Relaxed surfaces of HfTiO4 (C2/c)

Miller indices refer to the conventional cell with roughly a = 10.8 Å, b = 3.9 Å, c = 15.4 Å, beta = 109.8°. A slab's termination, or an adsorbate's site, needn't be the most stable one. Unless it was free, the lattice is the bulk crystal's, which may come from another functional.

A (001) slab with H2O added as an adsorbate (2 H, 12 Hf, 49 O and 12 Ti atoms), relaxed in r2SCAN with the first 21 atoms held:
75
Lattice="5.8838 5.3818 0 -5.8838 5.3818 0 0 0 28.3349" pbc="T T F"
O -2.957 3.424 6.309
O 0.966 3.425 6.311
O -0.996 8.806 6.31
O -0.995 1.411 7.099
O -2.957 6.791 7.097
O 0.964 6.792 7.1
Ti 0.967 1.89 7.189
Ti -0.995 7.272 7.189
Ti 2.928 7.271 7.188
O -4.918 5.265 7.624
O -0.996 5.265 7.624
O 2.927 5.266 7.62
Hf -2.958 4.802 7.807
Hf 0.965 4.804 7.808
Hf 4.887 4.803 7.807
O -2.955 2.806 8.747
O 0.968 2.809 8.748
O -0.999 8.191 8.747
O -2.958 5.076 9.92
O 0.971 5.077 9.921
O 4.886 5.077 9.922
Hf -2.95 3.128 10.78
Hf 0.97 3.129 10.78
Hf -0.991 8.522 10.78
O -0.989 2.627 10.931
O -2.951 8.013 10.931
O 0.971 8.012 10.926
O 0.99 1.101 11.429
O -0.974 6.483 11.412
O 2.952 6.484 11.432
Ti -3.072 6.133 11.523
Ti 0.842 6.135 11.52
Ti 4.771 6.133 11.546
O -2.969 4.37 12.377
O 0.941 4.37 12.376
O -1.011 9.756 12.384
O -2.902 6.596 13.447
O 0.995 6.597 13.445
O -0.958 1.222 13.483
Ti -2.809 4.822 14.297
Ti 1.109 4.82 14.29
Ti 5.029 4.842 14.314
O -0.995 4.479 14.432
O 2.927 4.465 14.391
O 0.961 9.852 14.397
O -2.937 2.953 14.919
O 0.981 2.955 14.925
O -0.979 8.338 14.947
Hf 0.984 7.829 15.045
Hf -0.978 2.456 15.129
Hf -2.939 7.824 15.051
O -2.976 5.873 15.889
O 1.019 5.879 15.884
O 4.905 5.874 15.925
O 2.93 2.734 17.101
O 1.028 8.12 17.1
O -0.98 2.749 17.171
O -0.979 5.601 18.023
Hf -2.937 6.08 17.99
Hf 0.981 6.083 17.971
Hf 4.905 6.126 18.032
O -4.908 5.612 18.168
O 2.949 5.619 18.177
Ti 2.968 3.622 18.665
Ti 0.977 9.002 18.667
Ti -0.955 3.652 18.817
O -2.963 4.136 18.842
O 0.999 4.132 18.801
O -0.979 9.499 18.778
O -2.888 7.434 19.521
O 0.895 7.422 19.518
O -0.979 2.057 19.581
H -0.41 5.631 20.677
O -0.94 4.822 20.755
H -1.824 5.136 20.982

A (001) slab with H2O added as an adsorbate (2 H, 12 Hf, 49 O and 12 Ti atoms), relaxed in r2SCAN with the first 21 atoms held:
75
Lattice="5.8838 5.3818 0 -5.8838 5.3818 0 0 0 28.3349" pbc="T T F"
O -2.957 3.424 6.309
O 0.966 3.425 6.311
O -0.996 8.806 6.31
O -0.995 1.411 7.099
O -2.957 6.791 7.097
O 0.964 6.792 7.1
Ti 0.967 1.89 7.189
Ti -0.995 7.272 7.189
Ti 2.928 7.271 7.188
O -4.918 5.265 7.624
O -0.996 5.265 7.624
O 2.927 5.266 7.62
Hf -2.958 4.802 7.807
Hf 0.965 4.804 7.808
Hf 4.887 4.803 7.807
O -2.955 2.806 8.747
O 0.968 2.809 8.748
O -0.999 8.191 8.747
O -2.958 5.076 9.92
O 0.971 5.077 9.921
O 4.886 5.077 9.922
Hf -2.949 3.13 10.781
Hf 0.97 3.13 10.781
Hf -0.991 8.522 10.781
O -0.989 2.628 10.932
O -2.951 8.013 10.931
O 0.971 8.013 10.927
O 0.99 1.101 11.427
O -0.973 6.482 11.412
O 2.952 6.484 11.429
Ti -3.073 6.132 11.522
Ti 0.843 6.135 11.519
Ti 4.771 6.134 11.542
O -2.969 4.371 12.378
O 0.942 4.372 12.377
O -1.011 9.757 12.384
O -2.905 6.597 13.448
O 0.997 6.599 13.445
O -0.958 1.224 13.481
Ti -2.81 4.826 14.298
Ti 1.109 4.824 14.292
Ti 5.029 4.846 14.314
O -0.995 4.482 14.43
O 2.927 4.47 14.394
O 0.962 9.857 14.4
O -2.937 2.956 14.916
O 0.981 2.957 14.921
O -0.98 8.34 14.937
Hf 0.983 7.833 15.045
Hf -0.979 2.458 15.124
Hf -2.939 7.827 15.05
O -2.971 5.878 15.893
O 1.016 5.883 15.887
O 4.905 5.878 15.926
O 2.935 2.742 17.099
O 1.018 8.127 17.097
O -0.979 2.756 17.166
O -0.977 5.614 18.046
Hf -2.937 6.089 17.994
Hf 0.983 6.093 17.977
Hf 4.905 6.133 18.034
O -4.907 5.624 18.176
O 2.949 5.628 18.186
Ti 2.968 3.63 18.664
Ti 0.979 9.012 18.664
Ti -0.95 3.66 18.81
O -2.965 4.141 18.833
O 1 4.136 18.796
O -0.978 9.506 18.775
O -2.89 7.445 19.523
O 0.907 7.436 19.519
O -0.974 2.066 19.578
H -0.48 5.633 20.715
O -0.956 4.791 20.767
H -1.859 5.027 21.009

A (001) slab with NH3 added as an adsorbate (3 H, 12 Hf, 1 N, 48 O and 12 Ti atoms), relaxed in r2SCAN with the first 21 atoms held:
76
Lattice="5.8838 5.3818 0 -5.8838 5.3818 0 0 0 28.3349" pbc="T T F"
O -2.957 3.424 6.309
O 0.966 3.425 6.311
O -0.996 8.806 6.31
O -0.995 1.411 7.099
O -2.957 6.791 7.097
O 0.964 6.792 7.1
Ti 0.967 1.89 7.189
Ti -0.995 7.272 7.189
Ti 2.928 7.271 7.188
O -4.918 5.265 7.624
O -0.996 5.265 7.624
O 2.927 5.266 7.62
Hf -2.958 4.802 7.807
Hf 0.965 4.804 7.808
Hf 4.887 4.803 7.807
O -2.955 2.806 8.747
O 0.968 2.809 8.748
O -0.999 8.191 8.747
O -2.958 5.076 9.92
O 0.971 5.077 9.921
O 4.886 5.077 9.922
Hf -2.952 3.139 10.78
Hf 0.973 3.129 10.782
Hf -0.991 8.512 10.782
O -0.99 2.631 10.929
O -2.95 8.01 10.933
O 0.972 8.013 10.929
O 0.99 1.101 11.428
O -0.971 6.482 11.426
O 2.949 6.484 11.419
Ti -3.074 6.133 11.541
Ti 0.85 6.132 11.523
Ti 4.766 6.133 11.522
O -2.973 4.376 12.383
O 0.952 4.371 12.379
O -1.018 9.753 12.378
O -0.962 1.216 13.448
O 1.013 6.597 13.448
O -2.919 6.606 13.475
Ti -2.815 4.849 14.313
Ti 1.112 4.829 14.302
Ti 5.03 4.83 14.3
O -0.998 4.482 14.406
O 2.927 4.486 14.429
O 0.964 9.86 14.402
O -2.94 2.96 14.921
O 0.984 2.96 14.917
O -0.98 8.341 14.919
Hf -0.979 2.454 15.042
Hf 0.984 7.832 15.044
Hf -2.939 7.843 15.117
O -2.937 5.881 15.923
O 0.964 5.886 15.898
O 4.928 5.887 15.897
O -0.964 2.755 17.09
O 0.987 8.135 17.09
O 2.949 2.762 17.151
Hf 0.987 6.115 17.998
Hf 4.908 6.113 17.993
Hf -2.936 6.155 18.029
O 2.947 5.645 18.105
O -4.892 5.657 18.191
O -0.98 5.655 18.186
Ti -0.986 3.655 18.647
Ti 1.005 9.038 18.646
Ti 2.951 3.683 18.801
O -2.935 4.148 18.773
O 0.961 4.152 18.797
O -0.948 9.531 18.782
O -1.02 2.095 19.522
O 1.022 7.482 19.522
O -2.934 7.463 19.579
N 2.989 4.637 20.861
H 3.196 5.632 20.85
H 2.099 4.508 21.327
H 3.7 4.172 21.413

A (001) slab with NH3 added as an adsorbate (3 H, 12 Hf, 1 N, 48 O and 12 Ti atoms), relaxed in r2SCAN with the first 21 atoms held:
76
Lattice="5.8838 5.3818 0 -5.8838 5.3818 0 0 0 28.3349" pbc="T T F"
O -2.957 3.424 6.309
O 0.966 3.425 6.311
O -0.996 8.806 6.31
O -0.995 1.411 7.099
O -2.957 6.791 7.097
O 0.964 6.792 7.1
Ti 0.967 1.89 7.189
Ti -0.995 7.272 7.189
Ti 2.928 7.271 7.188
O -4.918 5.265 7.624
O -0.996 5.265 7.624
O 2.927 5.266 7.62
Hf -2.958 4.802 7.807
Hf 0.965 4.804 7.808
Hf 4.887 4.803 7.807
O -2.955 2.806 8.747
O 0.968 2.809 8.748
O -0.999 8.191 8.747
O -2.958 5.076 9.92
O 0.971 5.077 9.921
O 4.886 5.077 9.922
Hf -2.953 3.147 10.779
Hf 0.976 3.127 10.781
Hf -0.992 8.506 10.775
O -0.99 2.629 10.927
O -2.949 8.009 10.933
O 0.973 8.013 10.929
O 0.991 1.102 11.435
O -0.97 6.481 11.425
O 2.95 6.484 11.416
Ti 0.851 6.133 11.521
Ti 4.762 6.14 11.516
Ti -3.073 6.136 11.562
O -2.969 4.375 12.384
O 0.954 4.368 12.376
O -1.021 9.744 12.375
O -0.968 1.203 13.45
O 1.012 6.59 13.447
O -2.912 6.606 13.492
Ti 1.118 4.811 14.292
Ti 5.025 4.789 14.267
Ti -2.813 4.861 14.317
O -0.992 4.474 14.419
O 2.932 4.467 14.43
O 0.957 9.84 14.381
O 0.978 2.949 14.912
O -2.935 2.952 14.916
Hf -0.982 2.445 15.033
Hf 0.994 7.821 15.045
O -0.977 8.33 14.962
Hf -2.948 7.847 15.2
O -2.971 5.854 15.925
O 0.995 5.873 15.893
O 4.926 5.862 15.889
O -0.962 2.701 17.115
O 1.072 8.11 17.095
O 2.87 2.733 17.199
Hf 4.902 6.005 17.918
O -0.998 5.615 18.017
Hf 1.018 6.079 17.98
Hf -2.969 6.205 18.035
O 2.953 5.581 18.138
O -4.896 5.656 18.215
Ti -0.976 3.768 18.558
Ti 1.047 9.007 18.657
O -0.889 9.465 18.712
O 0.845 4.132 18.785
O -2.915 4.155 18.828
Ti 3.037 3.699 19.076
O 1.04 7.435 19.512
O -1.083 2.038 19.565
O -2.809 7.396 19.644
H -1.693 1.825 20.278
N 2.877 4.577 20.776
H 2.427 5.47 20.943
H 2.857 4.028 21.627

A (001) slab with NH3 added as an adsorbate (3 H, 12 Hf, 1 N, 48 O and 12 Ti atoms), relaxed in r2SCAN with the first 21 atoms held:
76
Lattice="5.8838 5.3818 0 -5.8838 5.3818 0 0 0 28.3349" pbc="T T F"
O -2.957 3.424 6.309
O 0.966 3.425 6.311
O -0.996 8.806 6.31
O -0.995 1.411 7.099
O -2.957 6.791 7.097
O 0.964 6.792 7.1
Ti 0.967 1.89 7.189
Ti -0.995 7.272 7.189
Ti 2.928 7.271 7.188
O -4.918 5.265 7.624
O -0.996 5.265 7.624
O 2.927 5.266 7.62
Hf -2.958 4.802 7.807
Hf 0.965 4.804 7.808
Hf 4.887 4.803 7.807
O -2.955 2.806 8.747
O 0.968 2.809 8.748
O -0.999 8.191 8.747
O -2.958 5.076 9.92
O 0.971 5.077 9.921
O 4.886 5.077 9.922
Hf -2.952 3.14 10.781
Hf 0.973 3.13 10.782
Hf -0.991 8.513 10.782
O -0.989 2.631 10.929
O -2.95 8.01 10.934
O 0.972 8.014 10.929
O 0.991 1.101 11.426
O -0.971 6.482 11.424
O 2.949 6.484 11.416
Ti -3.075 6.133 11.54
Ti 0.849 6.133 11.521
Ti 4.765 6.134 11.52
O -2.972 4.376 12.383
O 0.953 4.372 12.379
O -1.017 9.754 12.379
O -0.962 1.217 13.448
O 1.014 6.598 13.447
O -2.919 6.607 13.477
Ti 1.112 4.83 14.299
Ti 5.031 4.831 14.298
Ti -2.814 4.852 14.312
O -0.997 4.482 14.403
O 2.927 4.488 14.43
O 0.966 9.862 14.399
O -2.94 2.961 14.922
O 0.984 2.96 14.916
O -0.979 8.342 14.915
Hf -0.979 2.455 15.042
Hf 0.985 7.834 15.042
Hf -2.939 7.846 15.118
O -2.935 5.882 15.924
O 0.961 5.888 15.898
O 4.933 5.889 15.898
O -0.965 2.758 17.091
O 0.981 8.139 17.089
O 2.949 2.765 17.153
Hf 0.987 6.119 17.995
Hf 4.909 6.119 17.993
Hf -2.936 6.16 18.03
O 2.948 5.648 18.101
O -4.892 5.66 18.193
O -0.98 5.658 18.195
Ti -0.989 3.659 18.647
Ti 1.002 9.042 18.645
Ti 2.95 3.688 18.803
O -2.936 4.149 18.766
O 0.963 4.155 18.792
O -0.951 9.536 18.786
O -1.019 2.1 19.523
O 1.026 7.486 19.522
O -2.936 7.468 19.581
H 3.094 5.671 20.814
N 2.969 4.664 20.855
H 2.099 4.475 21.338
H 3.725 4.273 21.405

A (001) slab (12 Hf, 48 O and 12 Ti atoms), relaxed in r2SCAN with the first 21 atoms held:
72
Lattice="5.8838 5.3818 0 -5.8838 5.3818 0 0 0 28.3349" pbc="T T F"
O -2.957 3.424 6.309
O 0.966 3.425 6.311
O -0.996 8.806 6.31
O -0.995 1.411 7.099
O -2.957 6.791 7.097
O 0.964 6.792 7.1
Ti 0.967 1.89 7.189
Ti -0.995 7.272 7.189
Ti 2.928 7.271 7.188
O -4.918 5.265 7.624
O -0.996 5.265 7.624
O 2.927 5.266 7.62
Hf -2.958 4.802 7.807
Hf 0.965 4.804 7.808
Hf 4.887 4.803 7.807
O -2.955 2.806 8.747
O 0.968 2.809 8.748
O -0.999 8.191 8.747
O -2.958 5.076 9.92
O 0.971 5.077 9.921
O 4.886 5.077 9.922
Hf -2.951 3.134 10.784
Hf 0.972 3.134 10.785
Hf -0.99 8.516 10.784
O -0.989 2.632 10.931
O -2.951 8.013 10.933
O 0.972 8.014 10.93
O 0.989 1.101 11.42
O -0.972 6.482 11.419
O 2.95 6.484 11.422
Ti -3.076 6.13 11.523
Ti 0.847 6.132 11.523
Ti 4.769 6.131 11.523
O -2.973 4.377 12.381
O 0.949 4.378 12.382
O -1.012 9.759 12.382
O -0.956 1.225 13.453
O -2.918 6.606 13.453
O 1.005 6.607 13.453
Ti -2.814 4.852 14.313
Ti 1.108 4.853 14.313
Ti 5.03 4.853 14.313
O -4.918 4.501 14.416
O -0.996 4.501 14.416
O 2.927 4.501 14.415
O -2.94 2.97 14.903
O 0.983 2.97 14.904
O -0.978 8.352 14.904
Hf -0.978 2.468 15.051
Hf -2.939 7.849 15.051
Hf 0.984 7.85 15.051
O -2.934 5.907 15.914
O 0.988 5.907 15.914
O 4.912 5.907 15.914
O -0.973 2.794 17.088
O 2.949 2.794 17.087
O 0.989 8.176 17.088
Hf -2.934 6.181 18.029
Hf 0.989 6.181 18.028
Hf 4.912 6.181 18.028
O -4.895 5.718 18.213
O -0.973 5.718 18.212
O 2.95 5.718 18.209
Ti -0.972 3.712 18.646
Ti 2.951 3.713 18.645
Ti 0.99 9.094 18.646
O -2.934 4.192 18.736
O 0.989 4.192 18.736
O -0.973 9.574 18.736
O -0.971 2.178 19.525
O -2.933 7.56 19.525
O 0.989 7.559 19.525
